Relaxed structures from a DFT study of interstitial Cr at the 90° Shockley partial in Si (Fd-3m)

They can include metastable forms and reference structures, such as a clean host or a free molecule. Learned potentials proposed many of the starting structures, and made any amorphous part.

The defect in the dipole's cell (CrSi576, net moment 6 μB), relaxed in r2SCAN:
577
Lattice="18.8602 -18.9094 0.0129 21.0645 18.9094 -0.0214 0 0 15.3992" pbc="T T T"
Si 19.642 -16.15 0.018
Si 21.831 -15.348 0.019
Si 15.071 -12.996 0.014
Si 21.739 -12.992 0.014
Si 17.292 -12.205 0.016
Si 23.924 -12.162 0.013
Si 10.555 -9.852 0.016
Si 17.257 -9.842 0.013
Si 23.896 -9.82 0.009
Si 19.482 -9.06 0.012
Si 19.507 -6.703 0.012
Si 26.121 -6.699 0.001
Si 8.263 -5.88 0.01
Si 15.07 -5.896 0.006
Si 21.731 -5.917 0.009
Si 28.335 -5.934 0.023
Si 21.825 -3.564 0.01
Si 28.377 -3.588 0.032
Si 15.168 -3.531 0.005
Si 3.682 -2.757 0.02
Si 17.439 -2.758 0.005
Si 24.054 -2.787 0.003
Si 17.74 -0.411 0.014
Si 1.084 0.396 0.03
Si 19.975 0.398 -0.004
Si 20.267 2.745 0.007
Si 34.021 2.709 0.014
Si 7.343 2.792 0.002
Si 13.75 2.894 0.017
Si 22.516 3.545 0.007
Si 15.96 3.603 0.008
Si 36.23 3.55 0.003
Si 16.02 5.938 0.01
Si 22.625 5.903 0.005
Si 29.368 5.888 0.018
Si 18.232 6.708 0.004
Si 24.866 6.683 0.007
Si 31.623 6.66 -0.001
Si 24.898 9.049 0.004
Si 11.643 9.063 -0.009
Si 18.251 9.054 0.005
Si 13.85 9.823 0.025
Si 20.459 9.848 -0.001
Si 27.131 9.834 0.014
Si 20.424 12.203 -0.003
Si 27.107 12.209 0.001
Si 16.022 12.934 -0.009
Si 22.633 12.995 -0.005
Si 22.539 15.353 -0.007
Si 18.108 16.13 -0.01
Si 3.351 -0.398 0.081
Si 7.633 0.429 0.072
Si 29.34 3.497 0.058
Si 13.826 12.156 0.056
Si 30.597 -2.877 0.151
Si 13.354 0.612 0.264
Si 31.159 -0.645 0.656
Si 11.14 0.617 1.255
Si 33.358 -0.6 1.67
Si 11.722 -3.423 1.806
Si 10.583 2.868 1.76
Si 16.326 -16.146 1.942
Si 18.527 -15.346 1.944
Si 18.423 -12.99 1.939
Si 25.025 -12.959 1.923
Si 13.9 -12.251 1.938
Si 20.63 -12.2 1.937
Si 13.893 -9.86 1.93
Si 20.594 -9.845 1.934
Si 27.186 -9.819 1.907
Si 16.132 -9.063 1.94
Si 29.404 -9.095 1.927
Si 9.434 -9.035 1.943
Si 22.802 -9.046 1.935
Si 29.397 -6.774 1.934
Si 16.164 -6.688 1.942
Si 22.826 -6.697 1.933
Si 9.438 -6.633 1.931
Si 18.408 -5.911 1.938
Si 25.041 -5.914 1.927
Si 11.689 -5.821 1.87
Si 25.125 -3.563 1.93
Si 4.836 -3.533 1.949
Si 18.511 -3.549 1.942
Si 33.747 -2.897 1.927
Si 20.758 -2.756 1.933
Si 14.058 -2.701 1.909
Si 21.031 -0.404 1.919
Si 27.586 -0.427 1.886
Si 23.289 0.394 1.885
Si 37.716 0.403 1.918
Si 23.621 2.738 1.921
Si 4.078 2.761 1.934
Si 16.974 2.753 1.938
Si 32.746 3.395 1.93
Si 19.201 3.544 1.934
Si 25.911 3.5 1.93
Si 6.229 3.608 1.905
Si 12.717 3.73 1.922
Si 32.725 5.81 1.922
Si 19.304 5.899 1.93
Si 25.992 5.876 1.923
Si 12.738 6.037 1.931
Si 14.954 6.737 1.935
Si 21.527 6.697 1.929
Si 8.343 6.768 1.863
Si 28.27 9.039 1.939
Si 14.956 9.065 1.946
Si 21.56 9.057 1.927
Si 17.156 9.844 1.93
Si 23.784 9.848 1.926
Si 17.12 12.187 1.929
Si 23.759 12.212 1.924
Si 19.311 12.986 1.923
Si 25.982 13.011 1.927
Si 19.214 15.336 1.916
Si 21.399 16.142 1.916
Si 21.086 18.501 1.928
Si 31.592 -6.015 2.021
Si 27.342 -2.787 1.952
Si 7.06 -2.704 1.957
Si 14.534 -0.374 2.01
Si 4.482 0.414 2.001
Si 16.752 0.399 1.963
Si 30.401 2.655 2.032
Si 28.248 6.643 1.968
Si 31.574 -3.69 2.091
Si 6.795 -0.338 2.107
Si 29.825 0.333 2.338
Si 11.239 -0.341 3.463
Si 34.258 0.342 3.688
Si 9.472 3.684 3.695
Si 26.087 -9.07 3.84
Si 12.777 -9.029 3.847
Si 12.793 -6.631 3.825
Si 24.064 -2.762 3.85
Si 10.662 -2.647 3.754
Si 24.291 -0.41 3.826
Si 36.57 -0.419 3.785
Si 1.106 0.404 3.848
Si 26.504 0.381 3.787
Si 33.989 2.707 3.832
Si 13.691 2.783 3.828
Si 22.526 3.541 3.847
Si 36.213 3.534 3.837
Si 22.634 5.904 3.848
Si 9.452 6.009 3.765
Si 24.879 6.688 3.846
Si 24.914 9.063 3.846
Si 20.416 12.193 3.848
Si 27.15 12.257 3.847
Si 22.623 12.985 3.846
Si 22.521 15.341 3.841
Si 18.108 16.144 3.838
Si 19.649 -16.147 3.87
Si 21.835 -15.343 3.871
Si 15.065 -13.01 3.859
Si 21.735 -12.993 3.863
Si 17.289 -12.215 3.862
Si 23.927 -12.195 3.858
Si 10.55 -9.866 3.863
Si 17.26 -9.85 3.859
Si 23.888 -9.852 3.856
Si 19.485 -9.064 3.859
Si 19.515 -6.704 3.857
Si 26.086 -6.743 3.851
Si 28.3 -6.038 3.853
Si 15.053 -5.871 3.865
Si 21.738 -5.908 3.856
Si 8.325 -5.8 3.865
Si 28.318 -3.729 3.862
Si 21.839 -3.554 3.853
Si 34.816 -3.612 3.88
Si 15.126 -3.496 3.871
Si 8.314 -3.386 3.855
Si 3.657 -2.766 3.865
Si 17.417 -2.747 3.868
Si 3.338 -0.405 3.871
Si 17.721 -0.399 3.925
Si 13.436 0.425 3.902
Si 19.989 0.394 3.878
Si 20.278 2.745 3.856
Si 26.989 2.704 3.882
Si 7.298 2.893 3.857
Si 15.909 3.552 3.858
Si 29.363 5.825 3.913
Si 15.998 5.904 3.859
Si 31.611 6.64 3.855
Si 18.214 6.685 3.853
Si 11.645 6.773 3.852
Si 18.241 9.036 3.851
Si 11.638 9.094 3.859
Si 13.857 9.814 3.878
Si 20.449 9.836 3.852
Si 27.153 9.865 3.856
Si 13.84 12.137 3.91
Si 16.019 12.954 3.861
Si 30.455 -2.874 4.022
Si 29.321 3.425 3.979
Si 7.707 0.604 4.124
Si 29.889 -0.631 4.553
Si 9.911 0.608 5.124
Si 27.677 -0.615 5.533
Si 10.45 2.852 5.628
Si 11.712 -3.433 5.74
Si 33.413 -0.434 5.716
Si 37.698 0.395 5.707
Si 8.358 6.748 5.715
Si 21.104 18.509 5.743
Si 16.301 -16.156 5.787
Si 18.509 -15.357 5.793
Si 18.413 -12.999 5.79
Si 25.024 -12.944 5.797
Si 13.94 -12.206 5.784
Si 20.622 -12.209 5.789
Si 20.585 -9.854 5.787
Si 13.914 -9.831 5.771
Si 27.192 -9.828 5.761
Si 22.792 -9.062 5.781
Si 29.398 -9.063 5.794
Si 9.432 -9.044 5.79
Si 16.148 -9.05 5.782
Si 16.178 -6.684 5.779
Si 22.81 -6.716 5.783
Si 29.391 -6.74 5.802
Si 9.437 -6.643 5.786
Si 31.597 -6.002 5.842
Si 18.421 -5.909 5.782
Si 25.02 -5.945 5.777
Si 11.683 -5.83 5.764
Si 18.528 -3.552 5.78
Si 25.076 -3.61 5.78
Si 4.821 -3.55 5.78
Si 27.285 -2.898 5.77
Si 20.775 -2.755 5.78
Si 33.7 -2.796 5.783
Si 7.03 -2.707 5.771
Si 14.019 -2.696 5.819
Si 21.063 -0.407 5.791
Si 4.321 0.408 5.822
Si 16.592 0.405 5.848
Si 23.299 0.404 5.773
Si 16.961 2.747 5.786
Si 4.081 2.772 5.783
Si 23.604 2.751 5.781
Si 19.197 3.536 5.778
Si 25.874 3.533 5.784
Si 32.857 3.51 5.787
Si 6.238 3.63 5.801
Si 12.663 3.584 5.755
Si 12.706 5.929 5.763
Si 19.301 5.895 5.777
Si 25.978 5.897 5.78
Si 32.784 5.884 5.776
Si 14.92 6.693 5.784
Si 21.528 6.687 5.775
Si 28.232 6.668 5.807
Si 14.939 9.032 5.799
Si 21.559 9.048 5.774
Si 28.263 9.053 5.785
Si 17.147 9.814 5.776
Si 23.784 9.835 5.773
Si 17.122 12.156 5.772
Si 23.753 12.2 5.768
Si 19.307 12.985 5.771
Si 25.974 12.996 5.77
Si 19.216 15.343 5.765
Si 21.404 16.146 5.766
Si 31.573 -3.679 5.895
Si 6.53 -0.373 5.884
Si 14.27 -0.334 5.948
Si 30.634 2.681 5.887
Si 31.231 0.373 6.171
Si 9.817 -0.372 7.31
Si 26.76 0.339 7.546
Si 10.411 -2.68 7.597
Si 24.444 -0.412 7.642
Si 34.515 0.371 7.604
Si 9.468 3.676 7.588
Si 9.443 5.999 7.642
Si 19.642 -16.15 7.718
Si 21.83 -15.348 7.719
Si 15.071 -12.996 7.714
Si 21.739 -12.992 7.714
Si 17.293 -12.203 7.717
Si 23.923 -12.162 7.713
Si 10.551 -9.861 7.717
Si 17.26 -9.839 7.713
Si 23.896 -9.82 7.709
Si 12.786 -9.051 7.698
Si 19.485 -9.055 7.712
Si 26.104 -9.038 7.686
Si 12.815 -6.666 7.675
Si 19.514 -6.695 7.712
Si 26.121 -6.698 7.701
Si 8.262 -5.881 7.71
Si 15.07 -5.897 7.706
Si 21.741 -5.904 7.709
Si 28.333 -5.931 7.723
Si 28.375 -3.585 7.732
Si 34.807 -3.636 7.682
Si 8.188 -3.508 7.699
Si 15.169 -3.531 7.705
Si 21.844 -3.546 7.71
Si 3.681 -2.756 7.719
Si 17.441 -2.758 7.706
Si 24.076 -2.753 7.703
Si 17.744 -0.41 7.715
Si 36.724 -0.413 7.663
Si 1.084 0.396 7.729
Si 19.982 0.396 7.698
Si 20.267 2.745 7.707
Si 27.024 2.697 7.668
Si 34.015 2.706 7.714
Si 7.343 2.791 7.702
Si 13.75 2.894 7.717
Si 29.329 3.439 7.742
Si 22.516 3.543 7.707
Si 36.225 3.549 7.704
Si 15.96 3.602 7.708
Si 29.365 5.835 7.719
Si 16.02 5.938 7.709
Si 22.624 5.902 7.704
Si 31.61 6.647 7.699
Si 11.648 6.741 7.683
Si 18.232 6.708 7.703
Si 24.866 6.681 7.707
Si 24.897 9.048 7.703
Si 11.642 9.064 7.691
Si 18.251 9.054 7.704
Si 13.85 9.822 7.723
Si 20.459 9.847 7.699
Si 27.132 9.831 7.712
Si 20.424 12.203 7.696
Si 27.107 12.207 7.7
Si 16.02 12.938 7.687
Si 22.633 12.995 7.695
Si 22.538 15.353 7.692
Si 18.104 16.132 7.688
Si 3.35 -0.398 7.781
Si 7.633 0.429 7.772
Si 13.826 12.154 7.754
Si 30.589 -2.856 7.853
Si 13.353 0.612 7.963
Si 31.132 -0.613 8.353
Si 11.139 0.617 8.955
Si 33.335 -0.61 9.36
Si 11.722 -3.424 9.506
Si 10.583 2.868 9.46
Si 16.324 -16.147 9.641
Si 18.525 -15.346 9.644
Si 18.423 -12.99 9.639
Si 25.025 -12.959 9.623
Si 13.898 -12.254 9.637
Si 20.63 -12.199 9.637
Si 13.893 -9.862 9.63
Si 20.595 -9.844 9.634
Si 27.185 -9.819 9.607
Si 16.132 -9.063 9.64
Si 29.402 -9.093 9.627
Si 9.434 -9.038 9.643
Si 22.803 -9.043 9.635
Si 29.394 -6.772 9.635
Si 16.165 -6.688 9.642
Si 22.828 -6.693 9.633
Si 9.438 -6.634 9.63
Si 18.41 -5.91 9.638
Si 25.043 -5.909 9.627
Si 11.688 -5.822 9.569
Si 25.13 -3.557 9.629
Si 4.836 -3.533 9.648
Si 18.515 -3.547 9.642
Si 33.746 -2.9 9.625
Si 20.764 -2.754 9.633
Si 14.058 -2.702 9.609
Si 21.049 -0.404 9.617
Si 27.598 -0.424 9.589
Si 23.319 0.391 9.57
Si 37.712 0.402 9.612
Si 23.625 2.739 9.621
Si 4.078 2.761 9.634
Si 16.975 2.753 9.638
Si 32.732 3.389 9.63
Si 19.201 3.544 9.634
Si 25.914 3.497 9.615
Si 6.229 3.608 9.605
Si 12.717 3.73 9.622
Si 32.723 5.804 9.62
Si 19.304 5.899 9.63
Si 25.993 5.872 9.621
Si 12.738 6.037 9.631
Si 14.954 6.737 9.634
Si 21.528 6.696 9.629
Si 8.343 6.768 9.562
Si 28.27 9.034 9.636
Si 14.956 9.064 9.644
Si 21.56 9.056 9.627
Si 17.156 9.844 9.628
Si 23.784 9.846 9.626
Si 17.119 12.186 9.624
Si 23.758 12.211 9.623
Si 19.311 12.986 9.621
Si 25.981 13.01 9.625
Si 19.213 15.336 9.612
Si 21.398 16.142 9.615
Si 21.084 18.501 9.625
Si 31.591 -6.019 9.716
Si 27.346 -2.782 9.658
Si 7.06 -2.705 9.656
Si 14.534 -0.374 9.709
Si 4.481 0.414 9.701
Si 16.751 0.399 9.661
Si 30.383 2.654 9.726
Si 28.251 6.637 9.656
Si 31.574 -3.696 9.778
Si 6.795 -0.338 9.807
Si 29.795 0.35 9.995
Si 11.239 -0.341 11.163
Si 34.259 0.335 11.37
Si 9.472 3.684 11.395
Si 26.087 -9.068 11.54
Si 12.778 -9.029 11.546
Si 12.793 -6.631 11.525
Si 24.066 -2.76 11.55
Si 10.662 -2.647 11.454
Si 24.297 -0.41 11.529
Si 36.571 -0.42 11.482
Si 1.105 0.404 11.545
Si 26.51 0.384 11.488
Si 33.985 2.7 11.527
Si 13.692 2.783 11.528
Si 22.529 3.54 11.546
Si 36.209 3.531 11.536
Si 22.635 5.903 11.549
Si 9.452 6.008 11.464
Si 24.88 6.686 11.544
Si 24.914 9.062 11.546
Si 20.416 12.193 11.547
Si 27.15 12.257 11.545
Si 22.622 12.985 11.546
Si 22.521 15.341 11.54
Si 18.111 16.142 11.536
Si 19.649 -16.147 11.568
Si 21.835 -15.343 11.57
Si 15.064 -13.013 11.557
Si 21.735 -12.992 11.562
Si 17.287 -12.216 11.561
Si 23.927 -12.194 11.558
Si 10.551 -9.866 11.563
Si 17.26 -9.852 11.559
Si 23.888 -9.851 11.556
Si 19.484 -9.064 11.558
Si 19.516 -6.705 11.558
Si 26.087 -6.74 11.551
Si 28.301 -6.033 11.557
Si 15.053 -5.871 11.564
Si 21.739 -5.908 11.557
Si 8.325 -5.8 11.563
Si 28.32 -3.722 11.567
Si 21.841 -3.555 11.554
Si 34.821 -3.619 11.572
Si 15.127 -3.495 11.57
Si 8.314 -3.386 11.554
Si 3.657 -2.766 11.564
Si 17.417 -2.746 11.567
Si 3.337 -0.406 11.57
Si 17.723 -0.398 11.622
Si 13.436 0.425 11.601
Si 19.991 0.394 11.571
Si 20.279 2.745 11.557
Si 26.987 2.707 11.575
Si 7.298 2.893 11.557
Si 15.909 3.552 11.558
Si 29.362 5.834 11.609
Si 15.998 5.904 11.559
Si 31.611 6.64 11.552
Si 18.214 6.686 11.553
Si 11.645 6.773 11.552
Si 18.241 9.036 11.55
Si 11.638 9.093 11.558
Si 13.857 9.813 11.577
Si 20.449 9.836 11.551
Si 27.152 9.865 11.552
Si 13.841 12.135 11.606
Si 16.021 12.949 11.559
Si 30.465 -2.882 11.711
Si 29.314 3.439 11.667
Si 7.707 0.603 11.823
Si 29.924 -0.625 12.186
Si 9.911 0.608 12.824
Si 27.708 -0.585 13.239
Si 10.45 2.852 13.328
Si 11.713 -3.432 13.439
Si 33.47 -0.453 13.418
Si 37.699 0.394 13.404
Si 8.358 6.748 13.414
Si 21.105 18.508 13.442
Si 16.302 -16.156 13.485
Si 18.51 -15.357 13.491
Si 18.413 -12.999 13.489
Si 25.024 -12.944 13.496
Si 13.939 -12.209 13.482
Si 20.622 -12.209 13.488
Si 20.586 -9.853 13.486
Si 13.913 -9.833 13.47
Si 27.193 -9.828 13.46
Si 16.147 -9.052 13.481
Si 22.794 -9.059 13.48
Si 29.399 -9.065 13.494
Si 9.433 -9.041 13.488
Si 16.176 -6.685 13.478
Si 22.813 -6.713 13.482
Si 29.394 -6.742 13.501
Si 9.438 -6.641 13.485
Si 31.601 -6.007 13.54
Si 18.418 -5.912 13.481
Si 25.025 -5.938 13.476
Si 11.683 -5.829 13.463
Si 18.524 -3.554 13.479
Si 25.086 -3.6 13.479
Si 4.821 -3.55 13.48
Si 27.298 -2.876 13.478
Si 20.77 -2.758 13.479
Si 33.713 -2.815 13.482
Si 7.03 -2.707 13.47
Si 14.02 -2.695 13.519
Si 21.052 -0.409 13.49
Si 4.321 0.408 13.522
Si 16.593 0.406 13.546
Si 23.28 0.406 13.46
Si 16.962 2.747 13.485
Si 4.082 2.772 13.483
Si 23.605 2.75 13.482
Si 19.197 3.537 13.477
Si 25.873 3.535 13.474
Si 32.859 3.502 13.488
Si 6.239 3.63 13.5
Si 12.664 3.583 13.455
Si 12.706 5.929 13.462
Si 19.302 5.896 13.477
Si 25.978 5.9 13.481
Si 32.782 5.88 13.473
Si 14.92 6.693 13.485
Si 21.529 6.688 13.474
Si 28.227 6.681 13.497
Si 14.939 9.033 13.499
Si 21.559 9.048 13.473
Si 28.262 9.062 13.485
Si 17.147 9.813 13.476
Si 23.784 9.835 13.472
Si 17.122 12.155 13.472
Si 23.754 12.2 13.468
Si 19.307 12.985 13.471
Si 25.974 12.995 13.469
Si 19.217 15.342 13.464
Si 21.405 16.145 13.466
Si 31.58 -3.684 13.587
Si 6.53 -0.373 13.583
Si 14.271 -0.335 13.647
Si 30.62 2.688 13.57
Si 31.284 0.357 13.798
Si 9.818 -0.371 15.01
Cr 29.131 0.882 15.177
Si 10.412 -2.679 15.296
Si 24.352 -0.451 15.349
Si 26.633 0.337 15.263
Si 34.532 0.377 15.312
Si 9.468 3.676 15.287
Si 9.444 5.999 15.341
Si 12.789 -9.046 15.397
Si 26.104 -9.039 15.385
Si 12.817 -6.663 15.374
Si 34.813 -3.641 15.388
Si 8.189 -3.507 15.398
Si 36.737 -0.414 15.366
Si 27.005 2.71 15.373
Si 11.648 6.74 15.382
